Relaxed structures from a DFT study of an O vacancy near the interface of Al2O3 on GaN(0001)

They can include metastable forms and reference structures, such as a clean host or a free molecule. Learned potentials proposed many of the starting structures, and made any amorphous part.

A periodic cell (Al52Ga75H4N75O78, charge +1, net moment 1 μB), relaxed in r2SCAN:
284
Lattice="11.4785 0 0 -0.4415 11.47 0 -0.3313 -0.3754 23.6772" pbc="T T T"
N 8.733 2.459 0.126
N 2.523 4.024 0.086
N 10.948 4.8 0.099
N 7.847 5.5 0.056
N 6.944 8.558 0.142
N 0.79 10.105 0.065
N 6.528 0.173 0.232
N 0.33 1.699 0.195
N 4.728 6.281 0.18
N 3.876 9.363 0.177
N 1.665 7.074 0.258
N 10.032 7.843 0.301
N 9.147 10.897 0.292
Ga 5.152 1.488 0.691
Ga 2.149 2.212 0.714
Ga 7.348 3.737 0.704
Ga 10.472 3.025 0.772
Ga 4.304 4.478 0.77
Ga 1.209 5.253 0.807
Ga 9.574 6.007 0.81
Ga 6.537 6.757 0.789
Ga 3.457 7.578 0.841
Ga 5.646 9.829 0.823
Ga 2.539 10.639 0.769
Ga 10.956 11.355 0.822
Ga 8.287 0.734 0.866
Ga 0.329 8.366 0.854
Ga 8.666 9.09 0.896
N 5.177 1.444 2.672
N 2.104 2.208 2.679
N 10.494 2.98 2.721
N 7.387 3.733 2.689
N 4.3 4.495 2.725
N 1.216 5.268 2.748
N 6.519 6.789 2.741
N 2.533 10.624 2.722
N 8.277 0.692 2.787
N 9.602 6.017 2.758
N 3.425 7.565 2.771
N 0.341 8.334 2.783
N 8.707 9.091 2.814
N 5.635 9.852 2.76
N 10.943 11.379 2.754
Ga 5.63 3.217 3.346
Ga 6.496 0.181 3.375
Ga 3.422 0.94 3.351
Ga 0.343 1.705 3.366
Ga 8.722 2.487 3.377
Ga 2.539 3.983 3.37
Ga 10.932 4.753 3.397
Ga 7.832 5.503 3.377
Ga 4.753 6.276 3.376
Ga 1.66 7.046 3.409
Ga 10.044 7.804 3.405
Ga 6.942 8.568 3.419
Ga 3.86 9.357 3.389
Ga 0.786 10.115 3.415
Ga 9.168 10.882 3.409
N 6.509 0.168 5.325
N 3.414 0.928 5.308
N 0.335 1.691 5.323
N 8.735 2.467 5.332
N 5.634 3.219 5.305
N 2.534 3.983 5.331
N 7.839 5.515 5.333
N 4.752 6.285 5.332
N 3.86 9.348 5.339
N 10.935 4.747 5.352
N 1.656 7.04 5.358
N 10.048 7.801 5.358
N 6.953 8.576 5.364
N 0.775 10.1 5.356
N 9.174 10.867 5.354
Ga 5.178 1.439 5.944
Ga 4.309 4.495 5.941
Ga 11.379 -0.089 5.99
Ga 8.283 0.675 5.955
Ga 2.095 2.196 5.968
Ga 10.502 2.963 5.988
Ga 7.399 3.73 5.956
Ga 1.216 5.258 5.997
Ga 9.604 6.016 5.984
Ga 6.519 6.787 5.979
Ga 3.425 7.56 5.968
Ga 0.332 8.315 5.997
Ga 8.728 9.082 5.991
Ga 5.626 9.857 5.975
Ga 2.536 10.621 5.979
N -0.091 -0.106 7.948
N 8.291 0.66 7.905
N 5.169 1.433 7.892
N 2.089 2.188 7.931
N 7.407 3.724 7.911
N 4.312 4.502 7.897
N 9.603 6.005 7.945
N 6.526 6.796 7.944
N 3.424 7.562 7.927
N 5.623 9.859 7.934
N 2.523 10.612 7.934
N 10.514 2.952 7.958
N 1.216 5.257 7.977
N 0.331 8.302 7.957
N 8.736 9.073 7.954
Ga 6.517 0.19 8.526
Ga 8.731 2.437 8.534
Ga 5.633 3.21 8.497
Ga 2.561 3.963 8.533
Ga 4.749 6.288 8.525
Ga 3.414 0.919 8.561
Ga 0.342 1.657 8.612
Ga 10.915 4.744 8.605
Ga 7.84 5.501 8.566
Ga 1.671 7.055 8.583
Ga 10.049 7.777 8.596
Ga 6.957 8.596 8.556
Ga 3.85 9.351 8.555
Ga 0.772 10.077 8.605
Ga 9.18 10.868 8.572
N 5.634 3.206 10.439
N 6.508 0.231 10.468
N 3.398 0.914 10.524
N 8.736 2.428 10.475
N 2.602 3.948 10.5
N 7.813 5.492 10.547
N 4.756 6.302 10.495
N 6.942 8.631 10.546
N 3.836 9.369 10.517
N 9.195 10.863 10.522
N 0.343 1.614 10.617
N 10.913 4.742 10.618
N 1.704 7.05 10.584
N 10.041 7.745 10.561
N 0.774 10.019 10.578
Ga 4.371 4.497 11.044
Ga 1.278 5.233 11.02
Ga 5.159 1.462 11.104
Ga 10.47 2.904 11.104
Ga 7.389 3.673 11.07
Ga 6.522 6.822 11.059
Ga 3.475 7.598 11.15
Ga 8.749 9.1 11.103
Ga 5.598 9.955 11.061
Ga 8.281 0.651 11.183
Ga 2.111 2.189 11.173
Ga 0.316 8.241 11.23
Ga 2.502 10.615 11.189
Ga 9.537 6.003 11.29
Ga -0.542 11.267 11.275
H 8.301 0.56 12.716
O 7.32 3.227 12.887
O 4.971 4.635 12.885
O 1.439 5.125 12.876
O 5.236 10.264 12.879
O 4.868 1.671 12.975
O 1.842 2.474 13.039
O 10.413 2.947 13.044
O 6.446 7.092 13.01
O 3.954 7.585 13.028
O 8.902 8.947 12.951
O 8.98 6.105 13.143
O -0.359 10.72 13.102
O 2.466 10.929 13.057
O 0.157 7.881 13.159
Al 0.525 3.654 13.627
Al 4.956 6.217 13.595
Al 8.085 7.586 13.726
Al 5.632 3.14 13.77
Al 4.499 -0.055 13.863
Al 8.771 2.901 13.873
Al 0.8 6.415 13.895
Al 5.109 8.831 13.866
Al 10.459 9.205 14.04
Al 1.068 11.129 14.239
O -0.339 5.099 14.463
Al 2.761 2.461 14.568
O 8.674 1.357 14.78
Al 9.482 5.717 14.897
O 6.762 8.629 14.888
O 4.131 3.5 14.98
O 9.519 7.679 15.042
O 5.603 0.516 15.118
O 4.11 9.613 15.052
O 0.477 0.831 15.192
O 3.14 0.808 15.155
O 8.917 4.06 15.158
O 0.698 9.654 15.202
O 9.424 10.287 15.232
O 6.635 3 15.293
O 1.276 3.297 15.332
O 4.734 6.559 15.34
Al 10.184 0.548 15.351
O 1.564 6.191 15.503
Al 7.082 1.214 15.675
O 7.517 6.017 15.757
Al 7.932 9.663 15.924
Al 0.34 4.909 16.204
Al 3.118 6.574 16.239
Al 7.466 4.273 16.296
Al 6.5 7.379 16.27
Al 4.558 0.903 16.559
O 10.355 5.92 16.609
O 7.268 11.106 16.609
Al 0.636 2.024 16.677
Al 4.406 3.949 16.698
Al 4.014 9.288 16.738
O 10.343 1.565 16.796
O 2.588 8.189 16.834
Al 1.01 9.15 16.83
Al 9.618 7.502 16.984
O 7.968 8.293 17.062
O 6.2 1.491 17.296
O 3.836 2.394 17.317
O 5.953 4.521 17.412
O 3.259 5.21 17.364
O 5.253 8.096 17.375
O 10.82 8.775 17.381
O 0.204 3.674 17.501
O 3.975 10.845 17.55
O 8.617 3.963 17.738
Al 9.556 2.51 18.018
Al 7.167 0.374 18.138
O 1.541 1.4 18.088
O 1.517 9.877 18.43
O 8.52 1.239 18.758
O 9.594 6.984 18.825
Al 9.021 5.263 18.91
Al 3.363 2.357 19.026
Al 10.348 9.444 18.985
Al 5.022 7.706 19.127
Al 1.575 0.021 19.198
Al 5.856 4.639 19.242
O -0.608 11.114 19.227
Al 2.891 5.355 19.324
O 1.573 6.636 19.286
O 8.721 10.118 19.287
O 5.936 10.782 19.296
O 10.601 2.239 19.444
Al 0.363 3.5 19.37
O 2.18 3.694 19.358
O 4.613 6.024 19.395
O 3.688 8.843 19.416
Al 4.111 10.686 19.441
O 3.387 0.628 19.635
O 10.674 4.892 19.567
Al 1.861 8.447 19.602
Al 9.891 0.57 19.687
O 4.836 3.256 19.709
O 7.485 5.135 19.795
Al -0.279 6.648 19.77
Al 7.17 9.655 19.848
O 6.503 8.083 19.915
O 0.008 8.465 19.955
O 1.557 -0.271 21.13
O 0.552 3.608 21.308
O 2.989 5.205 21.282
O 3.943 10.62 21.343
O 9.338 0.643 21.402
O 6.726 2.078 21.363
O 1.961 8.644 21.421
O 10.764 6.354 21.532
O 3.398 2.31 21.562
Al 5.241 2.941 21.612
O 8.949 3.854 21.593
O 5.755 4.786 21.569
O 7.295 9.735 21.61
Al 3.139 0.482 21.71
Al 7.566 5.121 21.733
O 8.018 6.92 21.723
O 4.799 7.657 21.699
O 10.061 9.287 21.757
Al 0.456 9.634 21.829
Al 8.337 2.139 21.928
Al 2.234 3.677 21.879
Al 10.611 4.526 21.877
Al 6.624 8.071 21.896
Al 4.432 5.913 22.006
Al 3.601 8.992 22.006
Al 9.623 7.546 22.162
Al 8.785 10.492 22.159
H 6.233 -0.221 22.888
H -0.019 1.304 22.851
H 1.329 6.724 22.914
N 3.08 0.521 23.66
N 5.254 2.87 23.666

A periodic cell (Al52Ga75H4N75O78, charge +2), relaxed in r2SCAN:
284
Lattice="11.4785 0 0 -0.4415 11.47 0 -0.3313 -0.3754 23.6772" pbc="T T T"
N 5.582 3.246 0.002
N 8.73 2.46 0.135
N 2.52 4.024 0.095
N 10.945 4.8 0.106
N 7.843 5.501 0.068
N 0.787 10.106 0.075
N 6.524 0.174 0.242
N 0.327 1.699 0.206
N 4.724 6.282 0.191
N 6.941 8.559 0.15
N 3.871 9.363 0.185
N 1.661 7.075 0.268
N 10.029 7.843 0.309
N 9.144 10.897 0.3
Ga 5.149 1.488 0.697
Ga 2.146 2.213 0.72
Ga 7.345 3.738 0.711
Ga 10.469 3.026 0.777
Ga 4.301 4.479 0.777
Ga 1.206 5.253 0.813
Ga 9.572 6.008 0.815
Ga 6.534 6.758 0.795
Ga 3.454 7.579 0.847
Ga 5.642 9.829 0.828
Ga 2.536 10.64 0.775
Ga 10.952 11.355 0.828
Ga 8.285 0.734 0.871
Ga 0.325 8.366 0.86
Ga 8.663 9.09 0.901
N 5.174 1.444 2.681
N 2.101 2.209 2.689
N 10.492 2.981 2.73
N 7.385 3.733 2.699
N 4.297 4.495 2.735
N 2.531 10.625 2.73
N 8.275 0.693 2.796
N 1.214 5.269 2.757
N 9.6 6.017 2.767
N 6.517 6.789 2.75
N 3.422 7.566 2.78
N 0.338 8.334 2.791
N 8.705 9.091 2.822
N 5.632 9.852 2.767
N 10.941 11.38 2.763
Ga 5.628 3.217 3.349
Ga 6.494 0.181 3.378
Ga 3.419 0.94 3.356
Ga 0.34 1.706 3.37
Ga 8.72 2.487 3.381
Ga 2.536 3.984 3.375
Ga 10.93 4.754 3.402
Ga 7.829 5.504 3.381
Ga 4.75 6.276 3.38
Ga 1.657 7.046 3.414
Ga 10.041 7.804 3.408
Ga 6.939 8.569 3.422
Ga 3.858 9.358 3.392
Ga 0.783 10.115 3.418
Ga 9.165 10.882 3.412
N 6.506 0.169 5.331
N 3.411 0.929 5.315
N 0.333 1.691 5.33
N 8.733 2.467 5.339
N 5.632 3.22 5.311
N 2.53 3.984 5.339
N 7.837 5.515 5.339
N 4.75 6.286 5.338
N 3.857 9.349 5.346
N 10.933 4.748 5.36
N 1.654 7.04 5.365
N 10.046 7.802 5.364
N 6.951 8.576 5.37
N 0.772 10.1 5.363
N 9.172 10.867 5.36
Ga 5.175 1.439 5.945
Ga 4.306 4.495 5.942
Ga 11.377 -0.089 5.992
Ga 8.281 0.675 5.956
Ga 2.092 2.196 5.971
Ga 10.499 2.963 5.99
Ga 7.397 3.73 5.957
Ga 1.214 5.258 6.001
Ga 9.601 6.016 5.986
Ga 6.517 6.788 5.98
Ga 3.423 7.561 5.969
Ga 0.329 8.316 5.999
Ga 8.726 9.082 5.993
Ga 5.624 9.858 5.976
Ga 2.533 10.621 5.981
N 8.29 0.659 7.908
N 5.167 1.432 7.894
N 2.086 2.188 7.935
N 7.405 3.723 7.913
N 4.311 4.502 7.899
N 9.601 6.004 7.948
N 6.525 6.795 7.946
N 3.422 7.563 7.93
N 5.622 9.859 7.936
N 2.521 10.612 7.937
N -0.092 -0.107 7.951
N 10.514 2.953 7.962
N 1.214 5.258 7.984
N 0.329 8.302 7.96
N 8.734 9.072 7.957
Ga 6.515 0.19 8.527
Ga 8.729 2.436 8.534
Ga 5.631 3.209 8.496
Ga 2.561 3.962 8.533
Ga 4.748 6.287 8.523
Ga 3.412 0.92 8.562
Ga 0.34 1.655 8.613
Ga 10.912 4.744 8.604
Ga 7.838 5.5 8.565
Ga 1.671 7.057 8.583
Ga 10.047 7.778 8.596
Ga 6.955 8.596 8.557
Ga 3.849 9.353 8.555
Ga 0.771 10.077 8.605
Ga 9.178 10.867 8.572
N 5.631 3.206 10.436
N 6.507 0.231 10.469
N 3.395 0.916 10.523
N 8.734 2.43 10.474
N 2.599 3.95 10.499
N 7.812 5.492 10.543
N 4.755 6.301 10.491
N 6.939 8.629 10.545
N 3.835 9.37 10.515
N 9.193 10.863 10.521
N 0.341 1.616 10.617
N 10.912 4.744 10.616
N 1.705 7.053 10.583
N 10.04 7.745 10.559
N 0.772 10.019 10.576
Ga 4.37 4.496 11.042
Ga 1.277 5.235 11.019
Ga 5.159 1.462 11.105
Ga 10.467 2.905 11.105
Ga 7.386 3.673 11.069
Ga 6.521 6.82 11.058
Ga 3.478 7.6 11.143
Ga 8.747 9.1 11.104
Ga 5.597 9.955 11.063
Ga 8.28 0.652 11.185
Ga 2.111 2.19 11.175
Ga 0.314 8.244 11.228
Ga 2.501 10.617 11.188
Ga 9.534 6.004 11.287
Ga -0.545 11.266 11.275
H 8.308 0.562 12.717
O 7.316 3.233 12.883
O 4.959 4.634 12.88
O 1.434 5.128 12.869
O 8.902 8.943 12.946
O 5.23 10.262 12.877
O 4.864 1.671 12.969
O 1.839 2.478 13.035
O 10.41 2.955 13.037
O 6.456 7.075 13
O 3.961 7.586 13.016
O 8.993 6.104 13.132
O 0.162 7.88 13.147
O -0.359 10.721 13.096
O 2.462 10.926 13.052
Al 0.522 3.655 13.629
Al 4.961 6.218 13.589
Al 8.086 7.581 13.725
Al 5.627 3.138 13.77
Al 4.49 -0.054 13.866
Al 8.765 2.905 13.874
Al 0.796 6.415 13.894
Al 5.098 8.836 13.872
Al 10.458 9.209 14.043
Al 1.066 11.131 14.243
O -0.338 5.1 14.461
Al 2.756 2.462 14.569
O 8.671 1.358 14.776
Al 9.486 5.718 14.897
O 6.753 8.627 14.879
O 4.13 3.499 14.977
O 9.519 7.679 15.034
O 5.597 0.522 15.116
O 3.131 0.804 15.144
O 4.099 9.619 15.054
O 0.471 0.832 15.193
O 8.918 4.063 15.157
O 0.687 9.65 15.198
O 9.417 10.288 15.226
O 6.637 3.002 15.287
O 1.273 3.297 15.329
O 4.729 6.567 15.329
Al 10.178 0.55 15.356
O 1.569 6.194 15.494
Al 7.079 1.216 15.673
O 7.511 6.019 15.739
Al 7.925 9.664 15.92
Al 0.344 4.913 16.206
Al 3.118 6.579 16.24
Al 7.465 4.277 16.293
Al 6.495 7.378 16.265
Al 4.558 0.904 16.563
O 10.361 5.928 16.602
O 7.262 11.106 16.607
Al 0.631 2.028 16.683
Al 4.402 3.95 16.698
Al 4.007 9.291 16.743
O 10.338 1.574 16.796
O 2.58 8.193 16.831
Al 1.002 9.153 16.831
Al 9.615 7.502 16.987
O 7.962 8.289 17.053
O 6.2 1.494 17.294
O 3.831 2.394 17.313
O 5.951 4.527 17.407
O 3.256 5.212 17.361
O 5.245 8.092 17.372
O 10.812 8.78 17.381
O 0.212 3.682 17.503
O 3.972 10.848 17.552
O 8.614 3.969 17.737
Al 9.545 2.511 18.022
Al 7.162 0.373 18.138
O 1.538 1.402 18.091
O 1.512 9.879 18.431
O 8.514 1.238 18.761
O 9.589 6.98 18.823
Al 9.015 5.262 18.92
Al 3.357 2.358 19.024
Al 10.345 9.449 18.988
Al 5.018 7.706 19.128
Al 1.571 0.023 19.202
Al 5.851 4.639 19.24
O -0.612 11.118 19.233
Al 2.887 5.357 19.331
O 1.569 6.637 19.289
O 8.716 10.118 19.291
O 5.932 10.783 19.298
O 10.595 2.243 19.444
Al 0.36 3.502 19.374
O 2.178 3.695 19.363
O 4.609 6.024 19.397
O 3.683 8.844 19.417
Al 4.107 10.688 19.447
O 3.383 0.63 19.641
O 10.669 4.892 19.575
Al 1.855 8.448 19.606
Al 9.887 0.574 19.692
O 4.832 3.256 19.709
O 7.478 5.131 19.801
Al -0.284 6.649 19.774
O 6.497 8.085 19.919
Al 7.165 9.658 19.855
O 0.001 8.466 19.956
O 1.553 -0.269 21.137
O 0.55 3.607 21.315
O 2.984 5.207 21.29
O 3.939 10.62 21.35
O 9.335 0.645 21.409
O 6.721 2.078 21.375
O 1.956 8.645 21.426
O 10.76 6.356 21.538
O 3.398 2.312 21.574
Al 5.237 2.943 21.616
O 8.944 3.856 21.602
O 5.749 4.785 21.581
O 7.292 9.736 21.617
Al 3.137 0.483 21.715
Al 7.56 5.12 21.739
O 8.013 6.919 21.731
O 4.795 7.658 21.708
O 10.059 9.288 21.767
Al 0.452 9.636 21.836
Al 8.333 2.139 21.935
Al 2.231 3.678 21.885
Al 10.607 4.526 21.88
Al 6.62 8.071 21.901
Al 4.428 5.914 22.014
Al 3.596 8.992 22.011
Al 9.619 7.546 22.168
Al 8.781 10.493 22.164
H 6.229 -0.219 22.898
H -0.021 1.306 22.862
H 1.325 6.725 22.925
N 3.077 0.522 23.67

A periodic cell (Al52Ga75H4N75O78), relaxed in r2SCAN:
284
Lattice="11.4785 0 0 -0.4415 11.47 0 -0.3313 -0.3754 23.6772" pbc="T T T"
N 7.858 5.497 0.042
N 0.79 10.086 0.032
N 8.742 2.454 0.119
N 2.527 4.011 0.062
N 10.951 4.785 0.104
N 6.535 0.173 0.233
N 0.334 1.687 0.19
N 4.74 6.267 0.169
N 6.955 8.554 0.152
N 3.894 9.364 0.184
N 1.678 7.065 0.256
N 10.037 7.833 0.31
N 9.147 10.888 0.291
Ga 5.154 1.484 0.672
Ga 2.155 2.202 0.695
Ga 7.356 3.738 0.68
Ga 2.538 10.631 0.742
Ga 10.477 3.014 0.769
Ga 4.306 4.471 0.753
Ga 1.218 5.242 0.792
Ga 9.577 5.997 0.804
Ga 6.551 6.748 0.774
Ga 3.474 7.574 0.824
Ga 0.338 8.358 0.84
Ga 5.66 9.828 0.825
Ga 10.963 11.337 0.798
Ga 8.296 0.732 0.86
Ga 8.675 9.083 0.897
N 5.183 1.447 2.663
N 2.112 2.208 2.669
N 10.504 2.978 2.723
N 7.395 3.732 2.679
N 4.305 4.494 2.714
N 1.227 5.267 2.739
N 6.529 6.79 2.735
N 2.539 10.628 2.708
N 10.954 11.378 2.741
N 8.287 0.696 2.785
N 9.613 6.015 2.756
N 3.435 7.567 2.76
N 0.354 8.334 2.775
N 8.721 9.093 2.817
N 5.645 9.858 2.763
Ga 3.429 0.942 3.345
Ga 5.638 3.22 3.336
Ga 6.505 0.189 3.37
Ga 0.355 1.703 3.362
Ga 8.729 2.49 3.375
Ga 2.546 3.982 3.363
Ga 10.944 4.753 3.394
Ga 7.841 5.503 3.366
Ga 4.761 6.277 3.364
Ga 1.672 7.045 3.4
Ga 10.058 7.804 3.397
Ga 6.953 8.572 3.412
Ga 3.866 9.362 3.376
Ga 0.795 10.116 3.407
Ga 9.18 10.888 3.403
N 6.518 0.186 5.319
N 3.423 0.941 5.306
N 0.35 1.699 5.324
N 8.745 2.476 5.331
N 5.642 3.23 5.297
N 2.54 3.99 5.323
N 10.948 4.754 5.349
N 7.853 5.522 5.32
N 4.759 6.295 5.318
N 1.666 7.045 5.35
N 10.067 7.808 5.349
N 3.866 9.36 5.328
N 6.967 8.591 5.354
N 0.787 10.108 5.352
N 9.189 10.884 5.35
Ga 4.313 4.505 5.937
Ga -0.083 -0.079 5.998
Ga 8.291 0.685 5.961
Ga 5.186 1.453 5.952
Ga 2.107 2.21 5.983
Ga 10.513 2.971 5.99
Ga 7.407 3.742 5.954
Ga 1.228 5.265 6.004
Ga 9.617 6.025 5.981
Ga 6.531 6.798 5.958
Ga 3.433 7.571 5.965
Ga 0.348 8.324 5.999
Ga 8.75 9.094 5.979
Ga 5.634 9.873 5.964
Ga 2.546 10.634 5.983
N 8.299 0.675 7.912
N 5.176 1.457 7.899
N 2.103 2.215 7.946
N 7.414 3.745 7.901
N 4.311 4.521 7.882
N 9.619 6.022 7.936
N 6.544 6.817 7.902
N 3.43 7.58 7.916
N 8.775 9.094 7.928
N 5.634 9.885 7.91
N 2.537 10.634 7.933
N -0.065 -0.09 7.954
N 10.526 2.966 7.956
N 1.224 5.27 7.977
N 0.354 8.317 7.955
Ga 8.738 2.46 8.537
Ga 5.633 3.244 8.508
Ga 4.772 6.307 8.508
Ga 6.986 8.622 8.514
Ga 6.516 0.208 8.55
Ga 3.424 0.939 8.589
Ga 0.356 1.677 8.632
Ga 2.572 3.993 8.575
Ga 10.924 4.759 8.616
Ga 7.847 5.53 8.561
Ga 1.683 7.063 8.603
Ga 10.074 7.793 8.6
Ga 3.867 9.369 8.556
Ga 0.796 10.088 8.629
Ga 9.201 10.887 8.576
N 5.628 3.266 10.431
N 4.789 6.332 10.433
N 7.005 8.676 10.442
N 6.496 0.254 10.494
N 3.397 0.938 10.544
N 8.737 2.463 10.47
N 2.601 3.998 10.543
N 7.82 5.535 10.52
N 3.86 9.386 10.5
N 9.228 10.9 10.522
N 0.354 1.647 10.624
N 10.909 4.758 10.612
N 1.708 7.049 10.587
N 10.081 7.759 10.559
N 0.809 10.026 10.599
Ga 10.471 2.926 11.131
Ga 7.387 3.724 11.053
Ga 4.388 4.569 11.105
Ga 1.255 5.254 11.104
Ga 6.527 6.879 11.074
Ga 3.5 7.597 11.124
Ga 8.787 9.126 11.09
Ga 5.648 9.928 11.056
Ga 8.285 0.679 11.168
Ga 5.157 1.525 11.155
Ga 2.127 2.228 11.216
Ga 2.545 10.628 11.226
Ga -0.06 -0.179 11.296
Ga 9.534 6.024 11.284
Ga 0.349 8.243 11.29
H 8.323 0.624 12.701
O 6.627 7.432 12.823
O 4.819 1.901 12.925
O 7.295 3.356 12.871
O 4.78 4.774 12.95
O 3.896 7.511 12.924
O 9.116 9.016 12.926
O 5.377 9.996 12.877
O 1.232 5.138 12.968
O 1.79 2.488 13.058
O 10.361 2.973 13.055
O 8.984 6.142 13.125
O -0.227 10.77 13.102
O 2.579 10.873 13.118
O 0.225 7.889 13.22
Al 5.574 3.284 13.744
Al 8.185 7.721 13.655
Al 0.448 3.645 13.753
Al 5.335 8.372 13.807
Al 8.699 2.878 13.866
Al 4.206 10.875 13.915
Al 4.006 6.063 13.982
Al 0.75 6.432 14.133
Al 10.611 9.272 14.058
Al 1.143 11.223 14.325
Al 2.751 2.456 14.565
O 8.605 1.313 14.743
O 11.02 5.084 14.659
Al 9.282 5.691 14.888
O 7.021 8.645 14.859
O 5.469 0.476 15.034
O 4.094 3.53 15.016
O 5.196 6.879 15.033
O 4.281 9.415 14.971
O 9.634 7.587 15.087
O 0.384 0.861 15.168
O 6.594 2.966 15.239
O 8.879 3.989 15.179
O 0.734 9.708 15.239
O 2.95 0.823 15.275
O 9.481 10.272 15.254
Al 10.123 0.549 15.364
O 1.273 3.262 15.37
Al 6.973 1.173 15.594
O 7.587 5.95 15.808
O 0.914 6.454 16.029
Al 7.988 9.668 15.953
Al 6.552 7.356 16.146
Al 2.674 6.483 16.174
Al 7.413 4.201 16.309
Al -0.025 4.97 16.426
Al 4.436 0.867 16.514
O 7.227 11.098 16.555
Al 0.593 2.005 16.659
Al 4.296 3.956 16.732
Al 4.078 9.164 16.66
O 10.277 1.533 16.819
O 2.602 8.177 16.816
Al 1.036 9.129 16.858
O 9.954 5.808 16.98
Al 9.636 7.567 16.965
O 8.02 8.306 17.097
O 6.111 1.438 17.221
O 3.78 2.381 17.348
O 5.879 4.503 17.377
O 3.158 5.227 17.373
O 5.347 8.07 17.35
O 10.862 8.768 17.426
O 0.087 3.623 17.54
O 3.945 10.756 17.455
O 8.5 3.845 17.773
Al 7.102 0.351 18.078
O 1.435 1.369 18.106
Al 9.479 2.444 18.06
O 1.562 9.855 18.463
Al 9.091 5.355 18.692
O 8.456 1.157 18.772
O 9.671 7.201 19.011
Al 3.379 2.349 19.071
Al 5.058 7.67 19.057
Al 10.258 9.265 19.075
Al 1.508 -0.022 19.188
Al 5.891 4.646 19.201
O 5.879 10.765 19.247
Al 2.878 5.35 19.303
O 1.575 6.639 19.328
O 8.67 10.094 19.336
O -0.652 10.989 19.262
Al 0.311 3.452 19.384
O 2.156 3.673 19.381
O 4.616 6.001 19.385
O 3.72 8.79 19.407
Al 4.059 10.636 19.355
O 10.536 2.188 19.484
O 10.673 4.929 19.549
O 3.377 0.602 19.598
Al 1.909 8.437 19.624
Al 9.85 0.473 19.673
O 4.868 3.254 19.706
O 7.535 5.207 19.703
Al -0.244 6.663 19.851
O 6.483 8.076 19.938
Al 7.102 9.668 19.859
O 0.087 8.504 20.084
O 1.557 -0.291 21.122
O 0.529 3.587 21.312
O 3.004 5.185 21.279
O 3.947 10.605 21.313
O 9.324 0.616 21.409
O 6.732 2.057 21.37
O 3.4 2.291 21.52
O 5.793 4.785 21.538
O 2.021 8.619 21.451
Al 5.259 2.939 21.582
O 8.943 3.846 21.587
Al 7.595 5.132 21.65
O 10.786 6.335 21.591
O 7.231 9.752 21.629
Al 3.144 0.452 21.667
O 8.014 6.92 21.733
O 4.815 7.64 21.739
Al 2.231 3.66 21.84
O 10.012 9.258 21.757
Al 0.456 9.579 21.758
Al 8.35 2.122 21.91
Al 10.598 4.513 21.879
Al 6.619 8.064 21.892
Al 4.453 5.899 21.983
Al 3.641 8.99 22.007
Al 9.615 7.529 22.167
Al 8.751 10.471 22.151
H -0.019 1.295 22.846
H 6.245 -0.228 22.889
H 1.344 6.72 22.913
N 3.086 0.515 23.64
N 5.257 2.868 23.651
